Relaxed point defects in NHf3C2 (P-3m1)

Each is one defect in a periodic cell, named by the atoms that it adds and removes. Nearby atoms may have rearranged, and its site needn't be the most stable one. Unless it was free, the lattice is the bulk crystal's, which may come from another functional.

One N vacancy (C18Hf27N8), relaxed in r2SCAN:
53
Lattice="9.7725 0 0 -4.8862 8.4632 0 4.8862 2.8211 7.98" pbc="T T T"
N 3.262 0 0
N 6.51 0 0
N -1.631 2.825 0
N 1.631 2.825 0
N 4.886 2.821 0.004
N -3.255 5.638 0
N 3.255 5.638 0
Hf 3.253 1.878 1.371
Hf 6.519 1.878 1.371
Hf 9.772 1.948 1.389
Hf 1.635 4.698 1.356
Hf 4.886 4.707 1.371
Hf 8.137 4.698 1.356
Hf 0 7.53 1.356
Hf 3.199 7.489 1.389
Hf 6.574 7.489 1.389
C 1.628 0.94 2.611
C 4.886 0.944 2.62
C 8.144 0.94 2.611
C 0 3.753 2.616
C 3.261 3.759 2.62
C 6.512 3.759 2.62
C -1.636 6.587 2.616
C 1.636 6.587 2.616
C 4.886 6.583 2.611
Hf 1.631 2.817 3.99
Hf 4.886 2.821 4.008
Hf 8.141 2.817 3.99
Hf 0 5.642 3.99
Hf 3.262 5.642 3.99
Hf 6.51 5.642 3.99
Hf -1.631 8.467 3.99
Hf 1.631 8.467 3.99
Hf 4.886 8.463 3.972
C 4.886 4.701 5.369
C 8.136 4.697 5.364
C 11.409 4.697 5.364
C 3.261 7.525 5.36
C 6.512 7.525 5.36
C 9.772 7.532 5.364
C 1.628 10.344 5.369
C 4.886 10.34 5.36
C 8.144 10.344 5.369
Hf 3.199 3.795 6.591
Hf 6.574 3.795 6.591
Hf 9.772 3.754 6.624
Hf 1.635 6.586 6.624
Hf 4.886 6.578 6.609
Hf 8.137 6.586 6.624
Hf 0 9.336 6.591
Hf 3.253 9.406 6.609
Hf 6.519 9.406 6.609
N 4.886 8.463 7.976
